Computed properties of Ti3Si2O (C2/m)

This crystal was built from Ti3C2O (C2/m; itself a constructed crystal) by replacing C by Si.

How was it computed?
r2SCAN: meta-GGA DFT (our DFT code), gave the structure
HSE06: hybrid DFT (our DFT code), relaxed for itself
PBEsol: plane-wave DFT (our DFT code), relaxed for itself

Computing times, on virtual CPUs of a shared AMD EPYC server
Method | k-points | One run
r2SCAN (our DFT code) | 8×8×7 | 1.7 min on 1 CPU
PBEsol (our DFT code) | 8×8×7 | 1.9 min on 1 CPU
TM (VASP) | 8×8×7 | not given
r2SCAN+D3(BJ)-ATM (our DFT code) | 8×8×7 | 62 s on 1 CPU
HSE06 (our DFT code) | 8×8×7 | 51 s on 12 CPUs
HSE12s (our DFT code) | 8×8×7 | 68 s on 12 CPUs
PBEsol+DMFT (w2dynamics) | 8×8×6 | not given
One run is the wall time to compute the 12-atom cell from scratch, at fixed geometry with those k-points, plus any analysis of its bands, orbitals and charges, which differs between methods. DMFT's k-points and times are for primitive cells, which can have fewer atoms, and one run covers its bands and all the iterations of its loop.

A machine-learned potential finds that this structure, once disturbed, distorts and gains at least 62 meV per atom. HSE06 tends to make a metal's bands too wide and its moments too large, so a GGA is often nearer to measurement. The density of states is a broadened average over interpolated bands, and can be 20% or more from the value at the Fermi level itself.

Where are the atoms?
The crystal is monoclinic (C2/m). Its primitive cell in fractional coordinates:
a, b, c = 5.713, 5.713, 6.032 Å; α, β, γ = 99.56°, 99.56°, 117.35°
Si 0 0 0
Si 0.5 0.5 0.5
Si 0.626 0.374 0
Si 0.374 0.626 0
O 0.8282 0.1718 0.5
O 0.1718 0.8282 0.5
Ti 0.1832 0.1832 0.684
Ti 0.8168 0.8168 0.316
Ti 0.9509 0.5759 0.7359
Ti 0.0491 0.4241 0.2641
Ti 0.4241 0.0491 0.2641
Ti 0.5759 0.9509 0.7359

What does the calculation predict?
Formation energy (eV/atom): r2SCAN gives −1.054, HSE06 gives −0.993, PBEsol gives −1.087
Volume per atom (Å³): r2SCAN gives 13.81, HSE06 gives 13.66, PBEsol gives 13.49
Density of states within 0.4 eV of E_F (states/eV per atom): r2SCAN gives 0.58, HSE06 gives 0.39, PBEsol gives 0.66
Highest phonon at Γ (cm⁻¹): HSE06 gives 460, PBEsol gives 477

It has no band gap in r2SCAN, and the states at the Fermi level are mainly Ti d. It has none in HSE06 or HSE12s either. The machine-learned potential MACE-MPA-0 has no result, as it relaxes the crystal to another structure. Dynamical mean-field theory (PBEsol+DMFT in w2dynamics; U = 4.6 eV and J = 0.57 eV on Ti d; a static U of 8 eV on O p) describes the paramagnet at 600 K. Such results depend on U and J, and some true Mott insulators stay metals. The paramagnet is a Fermi liquid. It has a mass enhancement of 1.2 and no large unscreened d moment.

What is known of its stability?
At 0 K, r2SCAN finds almost no stiffness against one strain.